Crystal record: Po2Bi2S (R-3m)

The starting structure is a guess, made by putting other elements into another crystal's structure, with its cell estimated from like compounds, by learned potentials and a fit to DFT's volumes.

Structure relaxed by HSE06+D3 in the program VASP. Also run on that structure: r2SCAN+rVV10 (VASP). Relaxed separately: r2SCAN+D3(BJ) (VASP) and the machine-learned potential PET-MAD-S 1.6+D3(BJ).

Computing times, on virtual CPUs of a shared Intel Xeon server
Method | k-points | One run
HSE06+D3 (VASP) | 4×4×4 | 5.4 min on 16 CPUs
r2SCAN+D3(BJ) (VASP) | 7×7×7 | 2 min on 2 CPUs
r2SCAN+rVV10 (VASP) | 7×7×7 | 5.4 min on 1 CPU
HSEsol (VASP) | 4×4×4 | 2.9 min on 16 CPUs
PET-MAD-S 1.6+D3(BJ) | n/a | under 1 s on 1 CPU
One run is the wall time to compute the 5-atom cell from scratch, at fixed geometry with those k-points, plus any analysis of its bands, orbitals and charges, which differs between methods. Semilocal runs correct the energies, forces and stresses of HSE06+D3 (VASP) and HSEsol (VASP) for a coarse k-mesh, and a single run's time leaves them out.

Spin-orbit coupling is left out of the properties listed below, though the crystal holds Bi. The formation energy's elemental references include the S8 molecule. Spin-orbit coupling splits the 6p bands of Po by 2 eV or more, so the gaps, masses and densities of states of a method without it are rough. HSE06+D3 (VASP): In tests on layered crystals, this functional mostly had a layer's own lattice within 1%, but put the layers 2 to 3% too far apart. The HSE06+D3 k-mesh is coarse, which can put its gap about 0.05 eV off.

Trigonal, R-3m (No. 166, hexagonal axes), with a = 4.303 Å, c = 30.299 Å
S 3a (0, 0, 0)
Bi 6c (0, 0, 0.3891)
Po 6c (0, 0, 0.2167)

Property | Method and value
Band gap (eV) | HSE06+D3 gives 0.23, r2SCAN+D3(BJ) gives 0.19, r2SCAN+rVV10 gives 0.13
Formation energy (eV/atom) | r2SCAN+D3(BJ) gives −0.284, PET-MAD-S 1.6+D3(BJ) gives −0.270
Volume per atom (Å³) | HSE06+D3 gives 32.39, r2SCAN+D3(BJ) gives 32.85, PET-MAD-S 1.6+D3(BJ) gives 32.17
Bulk modulus (GPa) | PET-MAD-S 1.6+D3(BJ) gives 36
Shear modulus (GPa) | PET-MAD-S 1.6+D3(BJ) gives 18
Highest TO phonon at Γ (cm⁻¹) | PET-MAD-S 1.6+D3(BJ) gives 167

The HSE06+D3 gap is so narrow that the bands may be crossed or inverted.

At 0 K, local-orbital LDA in the program SIESTA finds no imaginary vibration at the zone centre.